Relaxed structures: CdSiF6

Biaxial strain was applied to CdSiF6 in the (10-10) plane. Positive strain is tensile. Indices refer to the conventional cell of the ordered crystal (R-3). The atoms and the rest of the lattice relaxed, so that the only stress is the imposed one.

CdSiF6 (R-3), relaxed in HSE06 (our DFT code) (doubtful: two programs disagree under PBEsol):
{"group": "R-3", "cell": {"a": 5.231, "c": 13.578}, "sites": [["Cd", "3a", 0, 0, 0], ["F", "18f", 0.0357, 0.2801, 0.5718], ["Si", "3b", 0, 0, 0.5]]}

CdSiF6 (R-3), relaxed in LDA (CP2K):
{"group": "R-3", "cell": {"a": 4.839, "c": 13.473}, "sites": [["Cd", "3a", 0, 0, 0], ["F", "18f", 0.0243, 0.728, 0.4278], ["Si", "3b", 0, 0, 0.5]]}

CdSiF6 (R-3), -2% biaxial strain in the (10-10) plane, relaxed in HSE06 (our DFT code):
{"group": "P-1", "cell": {"a": 5.13, "b": 5.232, "c": 5.317, "alpha": 61.92, "beta": 61.33, "gamma": 61.11}, "sites": [["Cd", "1a", 0, 0, 0], ["F", "2i", 0.1714, 0.4022, 0.719], ["F", "2i", 0.297, 0.8191, 0.2837], ["F", "2i", 0.4044, 0.7013, 0.7215], ["Si", "1h", 0.5, 0.5, 0.5]]}

CdSiF6 (R-3), -2% biaxial strain in the (10-10) plane, relaxed in PBEsol (our DFT code):
{"group": "P-1", "cell": {"a": 4.99, "b": 5.098, "c": 5.265, "alpha": 62.72, "beta": 61.95, "gamma": 61.41}, "sites": [["Cd", "1a", 0, 0, 0], ["F", "2i", 0.1507, 0.4218, 0.7206], ["F", "2i", 0.2994, 0.8375, 0.2829], ["F", "2i", 0.4251, 0.7008, 0.7228], ["Si", "1h", 0.5, 0.5, 0.5]]}

CdSiF6 (R-3), -2% biaxial strain in the (10-10) plane, relaxed in r2SCAN (our DFT code):
{"group": "P-1", "cell": {"a": 4.9, "b": 5.009, "c": 5.248, "alpha": 63.39, "beta": 62.47, "gamma": 61.64}, "sites": [["Cd", "1a", 0, 0, 0], ["F", "2i", 0.1425, 0.4329, 0.7196], ["F", "2i", 0.302, 0.8439, 0.2847], ["F", "2i", 0.4369, 0.7, 0.7209], ["Si", "1h", 0.5, 0.5, 0.5]]}

CdSiF6 (R-3), -2% biaxial strain in the (10-10) plane, relaxed in LDA (CP2K):
{"group": "P-1", "cell": {"a": 4.74, "b": 4.853, "c": 5.153, "alpha": 64.04, "beta": 62.97, "gamma": 61.88}, "sites": [["Cd", "1a", 0, 0, 0], ["F", "2i", 0.1231, 0.4553, 0.72], ["F", "2i", 0.309, 0.8619, 0.2836], ["F", "2i", 0.4593, 0.6953, 0.7229], ["Si", "1h", 0.5, 0.5, 0.5]]}

CdSiF6 (R-3), -1% biaxial strain in the (10-10) plane, relaxed in HSE06 (our DFT code):
{"group": "P-1", "cell": {"a": 5.183, "b": 5.232, "c": 5.38, "alpha": 61.56, "beta": 61.28, "gamma": 60.52}, "sites": [["Cd", "1a", 0, 0, 0], ["F", "2i", 0.1777, 0.3975, 0.7171], ["F", "2i", 0.2942, 0.8179, 0.2841], ["F", "2i", 0.3984, 0.7046, 0.7186], ["Si", "1h", 0.5, 0.5, 0.5]]}

CdSiF6 (R-3), -1% biaxial strain in the (10-10) plane, relaxed in PBEsol (our DFT code):
{"group": "P-1", "cell": {"a": 5.041, "b": 5.094, "c": 5.33, "alpha": 62.26, "beta": 61.89, "gamma": 60.67}, "sites": [["Cd", "1a", 0, 0, 0], ["F", "2i", 0.1559, 0.4187, 0.7187], ["F", "2i", 0.2961, 0.8384, 0.2831], ["F", "2i", 0.4203, 0.7036, 0.7198], ["Si", "1h", 0.5, 0.5, 0.5]]}

CdSiF6 (R-3), -1% biaxial strain in the (10-10) plane, relaxed in r2SCAN (our DFT code):
{"group": "P-1", "cell": {"a": 4.95, "b": 5.003, "c": 5.315, "alpha": 62.83, "beta": 62.39, "gamma": 60.78}, "sites": [["Cd", "1a", 0, 0, 0], ["F", "2i", 0.1471, 0.4306, 0.7174], ["F", "2i", 0.2984, 0.8463, 0.2847], ["F", "2i", 0.4325, 0.7023, 0.7181], ["Si", "1h", 0.5, 0.5, 0.5]]}

CdSiF6 (R-3), -1% biaxial strain in the (10-10) plane, relaxed in LDA (CP2K):
{"group": "P-1", "cell": {"a": 4.788, "b": 4.841, "c": 5.222, "alpha": 63.39, "beta": 62.87, "gamma": 60.88}, "sites": [["Cd", "1a", 0, 0, 0], ["F", "2i", 0.127, 0.4544, 0.7186], ["F", "2i", 0.3045, 0.8657, 0.2835], ["F", "2i", 0.4564, 0.6978, 0.7192], ["Si", "1h", 0.5, 0.5, 0.5]]}

CdSiF6 (R-3), +1% biaxial strain in the (10-10) plane, relaxed in HSE06 (our DFT code):
{"group": "P-1", "cell": {"a": 5.219, "b": 5.231, "c": 5.45, "alpha": 61.98, "beta": 62.0, "gamma": 60.79}, "sites": [["Cd", "1a", 0, 0, 0], ["F", "2i", 0.191, 0.7085, 0.7141], ["F", "2i", 0.2895, 0.6123, 0.2849], ["F", "2i", 0.3856, 0.1898, 0.7119], ["Si", "1h", 0.5, 0.5, 0.5]]}

CdSiF6 (R-3), +1% biaxial strain in the (10-10) plane, relaxed in PBEsol (our DFT code):
{"group": "P-1", "cell": {"a": 5.071, "b": 5.09, "c": 5.4, "alpha": 62.6, "beta": 62.64, "gamma": 60.82}, "sites": [["Cd", "1a", 0, 0, 0], ["F", "2i", 0.1672, 0.7072, 0.715], ["F", "2i", 0.2902, 0.5884, 0.2834], ["F", "2i", 0.4092, 0.1664, 0.7136], ["Si", "1h", 0.5, 0.5, 0.5]]}

CdSiF6 (R-3), +1% biaxial strain in the (10-10) plane, relaxed in r2SCAN (our DFT code):
{"group": "P-1", "cell": {"a": 4.971, "b": 4.997, "c": 5.383, "alpha": 63.17, "beta": 63.22, "gamma": 60.88}, "sites": [["Cd", "1a", 0, 0, 0], ["F", "2i", 0.1574, 0.7056, 0.7132], ["F", "2i", 0.2917, 0.5748, 0.2848], ["F", "2i", 0.4221, 0.1571, 0.7125], ["Si", "1h", 0.5, 0.5, 0.5]]}

CdSiF6 (R-3), +1% biaxial strain in the (10-10) plane, relaxed in LDA (CP2K):
{"group": "P-1", "cell": {"a": 4.795, "b": 4.83, "c": 5.283, "alpha": 63.78, "beta": 63.85, "gamma": 61.0}, "sites": [["Cd", "1a", 0, 0, 0], ["F", "2i", 0.1356, 0.6996, 0.7146], ["F", "2i", 0.296, 0.5488, 0.2834], ["F", "2i", 0.4484, 0.1356, 0.7138], ["Si", "1h", 0.5, 0.5, 0.5]]}

CdSiF6 (R-3), +2% biaxial strain in the (10-10) plane, relaxed in HSE06 (our DFT code):
{"group": "P-1", "cell": {"a": 5.214, "b": 5.234, "c": 5.465, "alpha": 62.59, "beta": 62.63, "gamma": 61.47}, "sites": [["Cd", "1a", 0, 0, 0], ["F", "2i", 0.1987, 0.709, 0.7129], ["F", "2i", 0.2873, 0.6182, 0.2853], ["F", "2i", 0.378, 0.1961, 0.7084], ["Si", "1h", 0.5, 0.5, 0.5]]}

CdSiF6 (R-3), +2% biaxial strain in the (10-10) plane, relaxed in PBEsol (our DFT code):
{"group": "P-1", "cell": {"a": 5.057, "b": 5.09, "c": 5.411, "alpha": 63.29, "beta": 63.36, "gamma": 61.57}, "sites": [["Cd", "1a", 0, 0, 0], ["F", "2i", 0.1735, 0.7077, 0.7135], ["F", "2i", 0.2876, 0.5926, 0.2837], ["F", "2i", 0.4028, 0.1717, 0.7104], ["Si", "1h", 0.5, 0.5, 0.5]]}

CdSiF6 (R-3), +2% biaxial strain in the (10-10) plane, relaxed in r2SCAN (our DFT code):
{"group": "P-1", "cell": {"a": 4.948, "b": 4.995, "c": 5.388, "alpha": 63.95, "beta": 64.05, "gamma": 61.71}, "sites": [["Cd", "1a", 0, 0, 0], ["F", "2i", 0.1631, 0.7062, 0.7113], ["F", "2i", 0.2885, 0.5777, 0.285], ["F", "2i", 0.4163, 0.1621, 0.7097], ["Si", "1h", 0.5, 0.5, 0.5]]}

CdSiF6 (R-3), +2% biaxial strain in the (10-10) plane, relaxed in LDA (CP2K):
{"group": "P-1", "cell": {"a": 4.764, "b": 4.828, "c": 5.281, "alpha": 64.69, "beta": 64.83, "gamma": 61.91}, "sites": [["Cd", "1a", 0, 0, 0], ["F", "2i", 0.1404, 0.7011, 0.7115], ["F", "2i", 0.2927, 0.5508, 0.2828], ["F", "2i", 0.4425, 0.1408, 0.7113], ["Si", "1h", 0.5, 0.5, 0.5]]}

CdSiF6 (R-3), +2% biaxial strain in the (10-10) plane, other dimensions held, relaxed in HSE06 (our DFT code):
{"group": "P-1", "cell": {"a": 5.262, "b": 5.262, "c": 5.518, "alpha": 61.84, "beta": 61.84, "gamma": 60.99}, "sites": [["Cd", "1a", 0, 0, 0], ["F", "2i", 0.1964, 0.3767, 0.709], ["F", "2i", 0.2937, 0.7974, 0.2833], ["F", "2i", 0.3746, 0.7158, 0.7103], ["Si", "1h", 0.5, 0.5, 0.5]]}

CdSiF6 (R-3), +2% biaxial strain in the (10-10) plane, other dimensions held, relaxed in PBEsol (our DFT code):
{"group": "P-1", "cell": {"a": 5.118, "b": 5.118, "c": 5.471, "alpha": 62.42, "beta": 62.42, "gamma": 60.99}, "sites": [["Cd", "1a", 0, 0, 0], ["F", "2i", 0.1715, 0.4014, 0.7107], ["F", "2i", 0.2941, 0.8232, 0.2831], ["F", "2i", 0.4002, 0.714, 0.7126], ["Si", "1h", 0.5, 0.5, 0.5]]}

CdSiF6 (R-3), +2% biaxial strain in the (10-10) plane, other dimensions held, relaxed in r2SCAN (our DFT code):
{"group": "P-1", "cell": {"a": 5.025, "b": 5.025, "c": 5.459, "alpha": 62.89, "beta": 62.89, "gamma": 60.99}, "sites": [["Cd", "1a", 0, 0, 0], ["F", "2i", 0.1616, 0.4145, 0.7097], ["F", "2i", 0.2952, 0.8337, 0.2853], ["F", "2i", 0.414, 0.712, 0.7115], ["Si", "1h", 0.5, 0.5, 0.5]]}

CdSiF6 (R-3), +2% biaxial strain in the (10-10) plane, other dimensions held, relaxed in LDA (CP2K):
{"group": "P-1", "cell": {"a": 4.861, "b": 4.861, "c": 5.366, "alpha": 63.36, "beta": 63.36, "gamma": 60.99}, "sites": [["Cd", "1a", 0, 0, 0], ["F", "2i", 0.139, 0.4411, 0.711], ["F", "2i", 0.3007, 0.8564, 0.2841], ["F", "2i", 0.4405, 0.7068, 0.7132], ["Si", "1h", 0.5, 0.5, 0.5]]}
